Relaxed surfaces of Rh8Ga6Bi2Ba (P4/mmm)

Miller indices refer to the conventional cell with roughly a = 4.2 Å, c = 33.2 Å. A slab's termination, or an adsorbate's site, needn't be the most stable one. Unless it was free, the lattice is the bulk crystal's, which may come from another functional.

A (001) slab (4 Ba, 8 Bi, 24 Ga and 32 Rh atoms), relaxed in r2SCAN with the first 54 atoms held:
68
Lattice="4.2215 0 0 0 8.443 0 0 0 49.0324" pbc="T T F"
Ga 0 0 13.086
Ga 0 4.222 13.086
Ga 2.111 2.111 13.17
Ga 2.111 6.332 13.17
Rh 2.111 0 14.671
Rh 0 2.111 14.671
Rh 2.111 4.222 14.671
Rh 0 6.332 14.671
Ga 2.111 2.111 16.171
Ga 2.111 6.332 16.171
Ga 0 0 16.256
Ga 0 4.222 16.256
Rh 2.111 0 17.637
Rh 0 2.111 17.637
Rh 2.111 4.222 17.637
Rh 0 6.332 17.637
Bi 2.111 2.111 19.415
Bi 2.111 6.332 19.415
Ba 0 0 21.441
Ba 0 4.222 21.441
Bi 2.111 2.111 23.513
Bi 2.111 6.332 23.513
Rh 2.111 0 25.304
Rh 0 2.111 25.304
Rh 2.111 4.222 25.304
Rh 0 6.332 25.304
Ga 0 0 26.657
Ga 0 4.222 26.657
Ga 2.111 2.111 26.757
Ga 2.111 6.332 26.757
Rh 2.111 0 28.293
Rh 0 2.111 28.293
Rh 2.111 4.222 28.293
Rh 0 6.332 28.293
Ga 0 0 29.761
Ga 2.111 2.111 29.773
Ga 0 4.222 29.761
Ga 2.111 6.332 29.773
Rh 2.111 0 31.287
Rh 0 2.111 31.287
Rh 2.111 4.222 31.287
Rh 0 6.332 31.287
Ga 0 0 32.813
Ga 2.111 2.111 32.801
Ga 0 4.222 32.813
Ga 2.111 6.332 32.801
Rh 2.111 0 34.28
Rh 0 2.111 34.28
Rh 2.111 4.222 34.28
Rh 0 6.332 34.28
Ga 2.111 2.111 35.816
Ga 2.111 6.332 35.816
Ga 0 0 35.917
Ga 0 4.222 35.917
Ba 0 0 8.866
Bi 2.111 2.368 9.894
Bi 2.111 6.075 9.894
Rh 2.111 0 11.614
Rh 0 2.102 11.689
Rh 0 6.341 11.689
Rh 2.111 4.222 11.789
Rh 2.111 0 37.185
Rh 0 2.12 37.287
Rh 0 6.323 37.287
Rh 2.111 4.222 37.358
Bi 2.111 1.85 39.092
Bi 2.111 6.593 39.092
Ba 0 4.222 40.126

A (102) slab (6 Ba, 12 Bi, 36 Ga and 48 Rh atoms), relaxed in r2SCAN with the first 44 atoms held:
102
Lattice="4.2215 0 0 0 34.2881 0 0 0 29.4162" pbc="T T F"
Rh 0 1.316 12.149
Rh 0 18.486 12.156
Ga 0 10.577 12.325
Ga 2.111 19.975 12.534
Bi 2.111 3.039 12.587
Rh 2.111 12.164 12.728
Rh 2.111 29.334 12.734
Rh 0 21.384 12.892
Ga 0 13.586 13.089
Ga 0 30.673 13.074
Bi 2.111 23.119 13.333
Rh 2.111 15.065 13.465
Rh 2.111 32.209 13.465
Bi 2.111 7.011 13.596
Ga 0 16.544 13.84
Ga 0 33.745 13.855
Rh 0 8.747 14.037
Rh 2.111 0.796 14.195
Rh 2.111 17.966 14.202
Bi 2.111 27.091 14.342
Ga 2.111 10.155 14.395
Ga 0 19.553 14.605
Rh 0 11.644 14.773
Rh 0 28.814 14.78
Rh 2.111 20.864 14.938
Ba 0 4.483 15.132
Ga 2.111 13.078 15.138
Ga 2.111 30.235 15.141
Rh 0 14.545 15.511
Rh 0 31.689 15.511
Ga 2.111 16.013 15.883
Ba 0 24.607 15.889
Ga 2.111 33.144 15.88
Rh 2.111 8.227 16.083
Rh 0 0.276 16.241
Rh 0 17.447 16.248
Ga 0 9.538 16.416
Ga 2.111 18.935 16.626
Bi 2.111 1.999 16.679
Rh 2.111 11.124 16.819
Rh 2.111 28.295 16.826
Rh 0 20.344 16.984
Ga 0 12.547 17.181
Ga 0 29.633 17.166
Rh 2.111 10.615 8.075
Ga 0 11.875 8.159
Rh 2.111 13.354 8.762
Rh 2.111 30.507 8.839
Ga 0 14.794 8.858
Ga 0 31.787 8.944
Bi 2.111 8.218 9.229
Rh 2.111 16.154 9.48
Rh 2.111 33.262 9.481
Ga 0 17.639 9.573
Ga 0 0.515 9.682
Rh 0 9.827 9.94
Bi 2.111 28.159 10.078
Rh 2.111 1.719 10.249
Rh 2.111 18.987 10.178
Ga 2.111 11.299 10.351
Ga 0 20.581 10.39
Rh 0 12.716 10.746
Rh 0 29.797 10.715
Ba 0 6.067 10.947
Rh 2.111 21.777 10.966
Ga 2.111 14.194 11.052
Ga 2.111 31.29 11.094
Rh 0 15.595 11.496
Rh 0 32.711 11.474
Ba 0 25.949 11.713
Ga 2.111 17.074 11.773
Ga 2.111 34.155 11.813
Rh 2.111 9.23 11.948
Bi 2.111 22.044 17.427
Rh 2.111 14.025 17.489
Rh 2.111 31.176 17.502
Ga 0 15.446 17.907
Ga 0 32.684 17.908
Bi 2.111 6.058 17.982
Rh 0 7.78 18.078
Rh 2.111 16.921 18.231
Rh 2.111 34.05 18.314
Ga 2.111 9.116 18.662
Rh 0 10.611 18.747
Ga 0 18.44 18.657
Bi 2.111 26.057 18.668
Rh 0 27.775 18.77
Rh 2.111 19.802 19.058
Ba 0 2.574 19.41
Ga 2.111 11.985 19.392
Ga 2.111 29.13 19.364
Rh 0 30.599 19.424
Rh 0 13.469 19.477
Ga 2.111 14.83 20.125
Ga 2.111 31.918 20.089
Rh 0 16.3 20.175
Ba 0 22.6 20.165
Rh 0 33.324 20.246
Ga 2.111 17.598 20.881
Rh 0 19.006 20.998
Bi 2.111 0.488 21.121
Bi 2.111 20.488 21.838

A (101) slab (6 Ba, 12 Bi, 36 Ga and 48 Rh atoms), relaxed in r2SCAN with the first 36 atoms held:
102
Lattice="4.2215 0 0 0 33.4994 0 0 0 28.0032" pbc="T T F"
Bi 2.111 23.929 11.727
Rh 2.111 10.017 12.088
Bi 2.111 27.995 12.244
Ga 0 11.358 12.258
Rh 2.111 12.982 12.465
Rh 0 29.759 12.468
Ga 0 14.438 12.649
Ga 2.111 31.213 12.653
Rh 2.111 15.952 12.842
Rh 0 32.701 12.842
Ga 2.111 0.69 13.031
Ga 0 17.466 13.034
Rh 0 2.145 13.216
Rh 2.111 18.921 13.219
Bi 2.111 3.908 13.44
Ga 0 20.545 13.425
Rh 2.111 21.887 13.596
Bi 2.111 7.974 13.956
Ba 0 25.719 14.083
Rh 0 9.751 14.182
Ga 2.111 11.193 14.365
Rh 0 12.716 14.558
Rh 2.111 29.493 14.562
Ga 2.111 14.184 14.745
Ga 0 30.863 14.736
Rh 0 15.686 14.936
Rh 2.111 32.435 14.936
Ga 0 0.509 15.135
Ga 2.111 17.188 15.127
Rh 2.111 1.879 15.31
Rh 0 18.655 15.313
Ga 2.111 20.179 15.507
Rh 0 21.621 15.69
Ba 0 5.653 15.789
Bi 2.111 23.397 15.915
Rh 2.111 9.485 16.276
Bi 2.111 28.898 7.664
Ga 0 12.026 7.997
Rh 2.111 10.752 8.089
Ga 0 15.055 8.319
Rh 0 30.438 8.35
Ga 2.111 31.869 8.331
Rh 2.111 13.601 8.38
Ga 2.111 1.167 8.699
Rh 2.111 16.498 8.749
Ga 0 17.997 8.682
Bi 2.111 4.187 8.805
Rh 0 33.235 8.866
Rh 0 2.566 9.099
Rh 2.111 19.398 9.116
Ga 0 21.023 9.155
Rh 2.111 22.254 9.581
Ba 0 27.014 9.608
Bi 2.111 8.56 9.675
Rh 0 10.284 10.015
Ga 2.111 11.807 10.219
Rh 2.111 29.997 10.348
Rh 0 13.27 10.428
Ga 2.111 14.762 10.547
Ga 0 31.392 10.592
Rh 0 16.219 10.819
Rh 2.111 32.964 10.817
Ga 2.111 17.704 10.918
Ga 0 1.044 11.004
Rh 2.111 2.457 11.118
Ba 0 5.841 11.111
Rh 0 19.172 11.178
Ga 2.111 20.639 11.34
Rh 0 22.164 11.543
Ga 0 10.875 16.415
Rh 2.111 12.452 16.6
Bi 2.111 27.413 16.557
Rh 0 29.207 16.621
Ga 0 13.908 16.838
Ga 2.111 30.716 16.809
Rh 2.111 15.414 16.964
Rh 0 32.201 16.963
Ga 2.111 0.146 17.17
Ga 0 16.88 17.204
Rh 2.111 18.381 17.347
Rh 0 1.663 17.403
Bi 2.111 3.442 17.645
Ga 0 19.949 17.581
Rh 2.111 21.353 17.806
Rh 0 9.338 18.285
Bi 2.111 7.648 18.407
Rh 0 12.196 18.615
Ba 0 24.289 18.584
Rh 2.111 29.128 18.611
Ga 2.111 10.73 18.724
Rh 0 15.116 19.002
Ga 0 30.364 19.011
Rh 2.111 31.934 19.026
Ga 2.111 13.629 19.102
Rh 0 18.017 19.349
Rh 2.111 1.251 19.357
Ga 0 33.331 19.427
Ga 2.111 16.543 19.471
Rh 0 20.805 19.831
Ga 2.111 19.394 19.885
Bi 2.111 22.375 20.483
Ba 0 2.943 20.564

A (101) slab (10 Ba, 20 Bi, 60 Ga and 80 Rh atoms), relaxed in r2SCAN with the first 36 atoms held:
170
Lattice="4.2215 0 0 0 33.4994 0 0 0 36.3789" pbc="T T F"
Bi 2.111 23.397 15.915
Rh 2.111 9.485 16.276
Ga 0 10.826 16.446
Bi 2.111 27.463 16.432
Rh 2.111 12.45 16.652
Rh 0 29.227 16.656
Ga 0 13.906 16.837
Ga 2.111 30.681 16.841
Rh 2.111 15.42 17.03
Rh 0 32.169 17.03
Ga 2.111 0.158 17.219
Ga 0 16.934 17.222
Rh 0 1.613 17.403
Rh 2.111 18.389 17.407
Bi 2.111 3.376 17.628
Ga 0 20.013 17.613
Rh 2.111 21.355 17.784
Bi 2.111 7.442 18.144
Ba 0 25.187 18.27
Rh 0 9.219 18.37
Ga 2.111 10.661 18.553
Rh 0 12.184 18.746
Rh 2.111 28.961 18.75
Ga 2.111 13.652 18.933
Ga 0 30.331 18.924
Rh 0 15.154 19.124
Rh 2.111 31.903 19.124
Ga 2.111 16.656 19.314
Ga 0 33.476 19.323
Rh 2.111 1.347 19.497
Rh 0 18.123 19.501
Ga 2.111 19.647 19.694
Rh 0 21.089 19.878
Ba 0 5.121 19.977
Bi 2.111 22.865 20.103
Rh 2.111 8.953 20.464
Bi 2.111 28.91 7.633
Ga 0 12 8.018
Rh 2.111 10.713 8.111
Ga 0 15.013 8.308
Rh 2.111 13.558 8.414
Rh 0 30.39 8.42
Ga 2.111 31.814 8.395
Ga 0 17.893 8.635
Ga 2.111 1.102 8.719
Bi 2.111 4.089 8.676
Rh 2.111 16.415 8.779
Rh 0 33.178 8.932
Ga 0 20.817 9.01
Rh 0 2.503 9.104
Rh 2.111 19.251 9.099
Rh 2.111 22.04 9.369
Bi 2.111 8.527 9.699
Ba 0 27.082 9.656
Rh 0 10.261 10.027
Ga 2.111 11.797 10.237
Rh 2.111 29.921 10.409
Rh 0 13.253 10.469
Ga 2.111 14.734 10.589
Ga 0 31.339 10.662
Rh 0 16.195 10.87
Rh 2.111 32.936 10.862
Ba 0 5.722 10.999
Ga 2.111 17.658 10.951
Ga 0 1.03 11.052
Rh 2.111 2.451 11.112
Rh 0 19.142 11.199
Ga 2.111 20.604 11.292
Bi 2.111 23.893 11.266
Rh 0 22.12 11.395
Rh 2.111 10.016 12.089
Ga 0 11.358 12.258
Bi 2.111 27.937 12.364
Rh 2.111 12.992 12.524
Rh 0 29.693 12.531
Ga 0 14.446 12.684
Ga 2.111 31.179 12.664
Rh 2.111 15.953 12.919
Rh 0 32.688 12.905
Ga 2.111 0.712 13.037
Ga 0 17.468 13.061
Rh 0 2.182 13.258
Rh 2.111 18.931 13.256
Bi 2.111 3.938 13.389
Ga 0 20.597 13.365
Rh 2.111 21.971 13.512
Ba 0 25.171 13.75
Bi 2.111 7.973 13.841
Rh 0 9.734 14.192
Ga 2.111 11.187 14.364
Rh 0 12.707 14.581
Rh 2.111 29.507 14.598
Ga 2.111 14.187 14.765
Ga 0 30.875 14.758
Rh 0 15.693 14.975
Rh 2.111 32.45 14.954
Ga 0 0.523 15.149
Ga 2.111 17.206 15.141
Rh 2.111 1.906 15.311
Rh 0 18.681 15.334
Ga 2.111 20.22 15.456
Ba 0 5.722 15.7
Rh 0 21.635 15.661
Ga 0 10.289 20.644
Bi 2.111 26.939 20.618
Rh 2.111 11.906 20.828
Rh 0 28.676 20.866
Ga 0 13.366 21.013
Ga 2.111 30.11 21.054
Rh 2.111 14.885 21.184
Rh 0 31.623 21.189
Ga 0 16.407 21.395
Ga 2.111 33.133 21.366
Rh 0 1.137 21.532
Rh 2.111 17.859 21.576
Bi 2.111 2.9 21.841
Ga 0 19.474 21.799
Rh 2.111 20.806 21.952
Bi 2.111 6.933 22.358
Rh 0 8.687 22.582
Ga 2.111 10.111 22.79
Ba 0 25.216 22.832
Rh 0 11.65 22.901
Rh 2.111 28.359 23.014
Ga 2.111 13.124 23.102
Ga 0 29.769 23.139
Rh 0 14.635 23.239
Rh 2.111 31.383 23.238
Ga 0 32.995 23.432
Ga 2.111 16.133 23.477
Rh 2.111 0.85 23.58
Rh 0 17.614 23.642
Ga 2.111 19.13 23.904
Rh 0 20.58 24.053
Bi 2.111 22.354 24.204
Rh 2.111 8.416 24.739
Ba 0 5.515 24.806
Ga 0 9.832 24.817
Rh 2.111 11.423 24.97
Rh 0 28.254 25.126
Ga 0 12.897 25.178
Ga 2.111 29.772 25.203
Rh 2.111 14.38 25.295
Bi 2.111 26.476 25.302
Rh 0 31.255 25.295
Ga 0 15.854 25.543
Ga 2.111 32.707 25.465
Rh 0 0.771 25.637
Bi 2.111 2.587 25.712
Rh 2.111 17.335 25.694
Ga 0 18.92 25.94
Rh 2.111 20.338 26.169
Rh 0 8.425 26.79
Ba 0 23.158 26.912
Rh 0 11.254 26.985
Ga 2.111 9.798 27.136
Rh 2.111 28.373 27.148
Rh 0 14.132 27.348
Bi 2.111 6.838 27.355
Rh 2.111 31.155 27.392
Ga 2.111 12.658 27.486
Ga 0 29.602 27.478
Rh 2.111 0.5 27.567
Rh 0 17.006 27.693
Ga 0 32.573 27.717
Ga 2.111 15.54 27.843
Ga 2.111 18.373 28.235
Rh 0 19.787 28.188
Ba 0 2.268 28.686
Bi 2.111 21.327 28.893

A (115) slab (8 Ba, 16 Bi, 48 Ga and 64 Rh atoms), relaxed in r2SCAN with the first 55 atoms held:
136
Lattice="5.9701 0 0 2.9851 36.4301 0 0 0 26.5571" pbc="T T F"
Ga 2.985 17.773 11.248
Ga 5.97 17.762 11.243
Ga 2.985 32.538 11.335
Ga 5.97 10.934 11.449
Ga 5.97 32.616 11.37
Ga 2.985 11.026 11.49
Rh 4.478 22.45 11.713
Rh 7.463 22.45 11.713
Rh 1.493 0.871 11.838
Rh 4.478 0.871 11.838
Ba 5.97 26.585 11.934
Ba 2.985 4.953 12.035
Rh 1.493 15.769 11.985
Rh 4.478 15.769 11.985
Rh 4.478 30.667 12.131
Rh 7.463 30.667 12.131
Rh 1.493 9.088 12.256
Rh 4.478 9.088 12.256
Ga 5.97 20.512 12.479
Ga 2.985 20.604 12.52
Ga 2.985 35.43 12.634
Ga 5.97 35.353 12.599
Ga 2.985 13.777 12.726
Ga 5.97 13.766 12.721
Bi 2.985 28.433 12.764
Bi 5.97 6.844 12.884
Rh 4.478 18.5 13.211
Rh 7.463 18.5 13.211
Rh 4.478 33.373 13.346
Rh 7.463 33.373 13.346
Rh 1.493 11.815 13.481
Rh 4.478 11.815 13.481
Bi 5.97 23.472 13.808
Bi 2.985 1.882 13.928
Ga 2.985 16.539 13.966
Ga 5.97 16.55 13.971
Ga 5.97 31.315 14.058
Ga 2.985 31.393 14.093
Ga 2.985 9.711 14.172
Ga 5.97 9.803 14.213
Rh 4.478 21.227 14.436
Rh 7.463 21.227 14.436
Rh 4.478 36.079 14.561
Rh 7.463 36.079 14.561
Rh 1.493 14.546 14.708
Rh 4.478 14.546 14.708
Ba 2.985 25.362 14.657
Ba 5.97 3.73 14.758
Rh 4.478 29.444 14.854
Rh 7.463 29.444 14.854
Rh 1.493 7.865 14.979
Rh 4.478 7.865 14.979
Ga 2.985 19.289 15.202
Ga 5.97 19.381 15.243
Ga 2.985 34.13 15.322
Rh 4.496 35.684 8.129
Rh 7.445 35.683 8.13
Rh 1.497 14.083 8.22
Rh 4.474 14.084 8.219
Bi 5.968 25.762 8.32
Bi 2.983 4.106 8.372
Ga 2.986 33.769 8.504
Ga 2.986 12.145 8.629
Ga 5.97 12.159 8.627
Ga 2.986 18.82 8.597
Ga 5.969 18.83 8.616
Ga 5.97 33.743 8.565
Ba 2.987 28.135 8.97
Ba 5.969 6.706 9.1
Rh 1.472 2.147 9.245
Rh 4.496 2.148 9.245
Rh 4.463 23.785 9.229
Rh 7.476 23.787 9.23
Rh 1.496 17.014 9.341
Rh 4.475 17.013 9.342
Rh 4.47 31.972 9.446
Rh 7.47 31.973 9.445
Rh 1.509 10.399 9.572
Rh 4.461 10.398 9.572
Ga 2.985 21.773 9.613
Ga 5.97 21.9 9.724
Ga 5.97 0.138 9.85
Ga 2.985 0.278 9.877
Ga 2.985 15.016 9.941
Ga 5.97 15.022 9.931
Bi 5.972 29.742 9.881
Bi 2.986 8.143 10.014
Rh 4.475 19.823 10.421
Rh 7.464 19.823 10.421
Rh 4.467 34.591 10.692
Rh 7.473 34.591 10.692
Rh 1.485 13.037 10.819
Rh 4.485 13.037 10.818
Bi 5.969 3.137 11.182
Bi 2.986 24.733 11.174
Ga 5.97 34.183 15.313
Ga 2.985 12.516 15.438
Ga 5.97 12.54 15.443
Bi 5.971 27.163 15.408
Bi 2.984 5.577 15.517
Rh 1.485 17.276 15.874
Rh 4.485 17.276 15.874
Rh 4.484 32.056 16.15
Rh 7.455 32.057 16.15
Rh 1.493 10.482 16.275
Rh 4.477 10.481 16.275
Bi 5.97 0.683 16.747
Ga 2.985 15.292 16.747
Bi 2.984 22.161 16.691
Ga 5.97 15.286 16.76
Ga 2.985 30.008 16.844
Ga 5.97 8.406 16.97
Ga 5.97 30.124 16.952
Ga 2.984 8.538 17.086
Rh 4.466 19.909 17.122
Rh 7.474 19.909 17.122
Rh 4.459 34.859 17.193
Rh 7.481 34.859 17.193
Rh 1.497 13.292 17.342
Rh 4.473 13.291 17.342
Rh 4.489 28.119 17.345
Rh 7.452 28.119 17.346
Rh 1.509 6.525 17.464
Rh 4.46 6.524 17.464
Ba 5.97 23.738 17.598
Ba 2.985 2.148 17.744
Ga 2.985 33.081 17.943
Ga 5.97 33.101 17.957
Ga 2.985 11.49 18.097
Ga 5.971 11.482 18.076
Ga 5.97 18.144 18.071
Ga 2.985 18.164 18.062
Bi 2.985 26.156 18.271
Bi 5.97 4.59 18.427
Rh 1.499 16.223 18.472
Rh 4.471 16.223 18.471

A (203) slab (10 Ba, 20 Bi, 60 Ga and 80 Rh atoms), relaxed in r2SCAN with the first 85 atoms held:
170
Lattice="4.2215 0 0 0 67.6606 0 0 0 29.2142" pbc="T T F"
Rh 0 18.078 12.126
Rh 2.111 51.908 12.126
Bi 2.111 40.936 12.184
Ga 0 30.298 12.305
Ga 2.111 64.211 12.321
Ga 2.111 19.587 12.413
Ga 0 53.516 12.432
Rh 2.111 8.865 12.519
Rh 0 42.695 12.519
Rh 2.111 31.855 12.602
Rh 0 65.685 12.602
Rh 0 21.014 12.685
Rh 2.111 54.845 12.685
Ga 0 10.194 12.772
Ga 2.111 44.123 12.791
Ga 0 33.412 12.899
Ga 2.111 67.159 12.883
Bi 2.111 22.773 13.02
Rh 2.111 11.801 13.079
Rh 0 45.632 13.079
Rh 0 0.938 13.157
Rh 2.111 34.769 13.157
Ga 0 13.243 13.353
Ga 2.111 47.085 13.355
Ba 0 58.639 13.408
Bi 2.111 2.685 13.49
Rh 2.111 14.742 13.639
Rh 0 48.572 13.639
Bi 2.111 26.799 13.788
Ga 0 16.241 13.924
Ba 0 38.506 13.869
Ga 2.111 50.06 13.922
Rh 0 28.546 14.12
Rh 2.111 62.376 14.12
Rh 2.111 17.683 14.199
Rh 0 51.513 14.199
Bi 2.111 6.711 14.257
Ga 2.111 29.986 14.395
Ga 0 63.733 14.379
Ga 0 19.291 14.506
Ga 2.111 53.022 14.487
Rh 0 8.47 14.592
Rh 2.111 42.3 14.592
Rh 0 31.46 14.676
Rh 2.111 65.29 14.676
Rh 2.111 20.619 14.759
Ga 0 43.629 14.846
Rh 0 54.45 14.759
Ga 2.111 9.898 14.865
Ga 2.111 32.934 14.956
Ga 0 66.847 14.972
Bi 2.111 56.209 15.094
Rh 2.111 0.543 15.231
Rh 0 11.406 15.152
Rh 0 34.374 15.231
Rh 2.111 45.237 15.152
Ga 2.111 12.86 15.429
Ga 0 46.678 15.427
Ba 0 24.414 15.482
Bi 2.111 36.12 15.564
Rh 0 14.347 15.712
Rh 2.111 48.177 15.712
Ba 0 4.28 15.943
Bi 2.111 60.235 15.861
Ga 2.111 15.834 15.996
Ga 0 49.676 15.998
Rh 2.111 28.151 16.194
Rh 0 61.981 16.194
Rh 0 17.288 16.273
Bi 2.111 40.146 16.331
Rh 2.111 51.118 16.273
Ga 0 29.508 16.452
Ga 2.111 63.421 16.468
Ga 2.111 18.796 16.56
Ga 0 52.726 16.579
Rh 2.111 8.075 16.666
Rh 2.111 31.065 16.749
Rh 0 41.905 16.666
Rh 0 64.895 16.749
Rh 0 20.224 16.832
Rh 2.111 54.055 16.832
Ga 0 9.404 16.919
Ga 2.111 43.333 16.938
Ga 0 32.622 17.046
Ga 2.111 66.369 17.03
Rh 2.111 29.905 8.085
Ga 0 31.179 8.089
Rh 2.111 9.966 8.538
Ga 0 11.23 8.54
Ba 0 37.429 8.486
Rh 2.111 32.667 8.57
Ga 0 34.113 8.613
Rh 2.111 12.747 9.047
Ga 0 14.19 9.059
Rh 2.111 35.434 9.114
Bi 2.111 27.62 9.435
Rh 2.111 15.587 9.595
Ga 0 17.075 9.599
Bi 2.111 7.652 9.854
Rh 0 29.295 10.001
Rh 2.111 18.458 10.121
Ga 0 20.062 10.237
Rh 2.111 63.226 10.168
Ga 0 64.534 10.177
Ga 2.111 30.796 10.302
Rh 0 9.299 10.449
Rh 0 32.254 10.603
Rh 2.111 43.185 10.617
Ga 0 44.497 10.603
Rh 2.111 66.077 10.6
Rh 2.111 21.29 10.738
Ga 0 67.646 10.731
Ga 2.111 10.796 10.762
Ga 2.111 33.701 10.858
Rh 0 12.235 11.064
Rh 0 35.204 11.092
Rh 2.111 46.058 11.086
Rh 2.111 1.237 11.22
Ba 0 25.545 11.226
Ga 0 47.523 11.172
Ga 2.111 13.727 11.283
Bi 2.111 36.973 11.409
Rh 0 15.152 11.642
Bi 2.111 60.989 11.643
Ba 0 5.594 11.679
Rh 2.111 48.971 11.654
Ga 0 50.499 11.709
Ga 2.111 16.645 11.828
Rh 2.111 28.887 12.026
Rh 0 62.688 12.091
Rh 0 44.837 17.109
Rh 0 0.159 17.207
Rh 2.111 11 17.167
Bi 2.111 21.947 17.174
Rh 2.111 33.992 17.348
Ga 0 12.435 17.499
Ga 2.111 46.262 17.636
Bi 2.111 1.787 17.717
Rh 2.111 13.941 17.715
Rh 0 47.755 17.687
Ba 0 56.932 17.774
Ga 0 15.384 18.048
Bi 2.111 26.028 18.167
Rh 0 27.749 18.166
Ga 2.111 49.172 18.215
Rh 0 50.646 18.228
Rh 2.111 16.879 18.284
Ba 0 36.825 18.25
Bi 2.111 6.059 18.564
Ga 0 18.422 18.617
Rh 0 7.765 18.697
Ga 2.111 29.135 18.683
Rh 0 30.606 18.666
Ga 2.111 51.999 18.807
Rh 2.111 19.805 18.935
Rh 0 53.424 18.865
Ga 2.111 9.139 19.217
Rh 0 10.613 19.17
Ga 2.111 31.965 19.258
Rh 0 33.38 19.338
Bi 2.111 54.941 19.596
Ga 2.111 12.012 19.74
Rh 0 13.502 19.73
Ba 0 22.664 19.874
Bi 2.111 34.881 20.118
Ga 2.111 14.897 20.292
Rh 0 16.375 20.26
Ga 2.111 17.719 20.881
Rh 0 19.131 20.917
Bi 2.111 20.658 21.673

A (100) slab (6 Ba, 12 Bi, 36 Ga and 48 Rh atoms), relaxed in r2SCAN with the first 34 atoms held:
102
Lattice="4.2215 0 0 0 33.2324 0 0 0 26.3538" pbc="T T F"
Rh 2.111 0 12.122
Ga 0 1.585 12.122
Rh 2.111 2.966 12.122
Ba 0 6.771 12.122
Rh 2.111 10.633 12.122
Ga 0 11.986 12.122
Rh 2.111 13.623 12.122
Ga 0 15.09 12.122
Rh 2.111 16.616 12.122
Ga 0 18.142 12.122
Rh 2.111 19.61 12.122
Ga 0 21.246 12.122
Rh 2.111 22.599 12.122
Ba 0 26.462 12.122
Rh 2.111 30.266 12.122
Ga 0 31.647 12.122
Rh 0 0 14.232
Ga 2.111 1.5 14.232
Rh 0 2.966 14.232
Bi 2.111 4.744 14.232
Bi 2.111 8.843 14.232
Rh 0 10.633 14.232
Ga 2.111 12.087 14.232
Rh 0 13.623 14.232
Ga 2.111 15.102 14.232
Rh 0 16.616 14.232
Ga 2.111 18.13 14.232
Rh 0 19.61 14.232
Ga 2.111 21.146 14.232
Rh 0 22.599 14.232
Bi 2.111 24.39 14.232
Bi 2.111 28.488 14.232
Rh 0 30.266 14.232
Ga 2.111 31.732 14.232
Ba 0 4.675 7.032
Ba 0 28.558 7.032
Ga 0 1.425 7.714
Ga 0 15.142 7.735
Ga 0 18.091 7.735
Ga 0 31.808 7.714
Ga 0 12.11 7.799
Ga 0 21.122 7.799
Rh 2.111 0 8.007
Rh 2.111 2.807 8.015
Rh 2.111 13.709 7.988
Rh 2.111 16.616 7.991
Rh 2.111 19.523 7.988
Rh 2.111 30.425 8.015
Rh 2.111 10.854 8.053
Rh 2.111 22.379 8.053
Bi 2.111 8.882 9.884
Bi 2.111 24.351 9.884
Rh 0 2.984 10.008
Bi 2.111 4.777 9.981
Rh 0 10.646 10.027
Ga 2.111 12.172 10.04
Ga 2.111 15.137 9.995
Ga 2.111 18.096 9.995
Ga 2.111 21.061 10.04
Rh 0 22.586 10.027
Bi 2.111 28.455 9.981
Rh 0 30.248 10.008
Rh 0 0 10.09
Ga 2.111 1.461 10.055
Rh 0 13.647 10.066
Rh 0 16.616 10.083
Rh 0 19.585 10.066
Ga 2.111 31.771 10.055
Rh 2.111 0 16.283
Ga 0 1.573 16.305
Rh 2.111 2.97 16.308
Rh 2.111 10.617 16.339
Ga 0 12.037 16.31
Rh 2.111 13.623 16.288
Ga 0 15.116 16.337
Rh 2.111 16.616 16.277
Ga 0 18.116 16.337
Rh 2.111 19.609 16.288
Ga 0 21.195 16.31
Rh 2.111 22.615 16.339
Rh 2.111 30.263 16.308
Ga 0 31.659 16.305
Ba 0 7.06 16.84
Ba 0 26.173 16.84
Rh 0 0 18.281
Rh 0 13.679 18.32
Rh 0 16.616 18.335
Rh 0 19.553 18.32
Rh 0 2.9 18.352
Rh 0 10.83 18.396
Rh 0 22.403 18.396
Rh 0 30.332 18.352
Bi 2.111 4.607 18.536
Bi 2.111 28.625 18.536
Ga 2.111 1.45 18.58
Ga 2.111 12.254 18.646
Ga 2.111 15.15 18.624
Ga 2.111 18.082 18.624
Ga 2.111 20.978 18.646
Ga 2.111 31.783 18.58
Bi 2.111 9.202 18.778
Bi 2.111 24.031 18.778
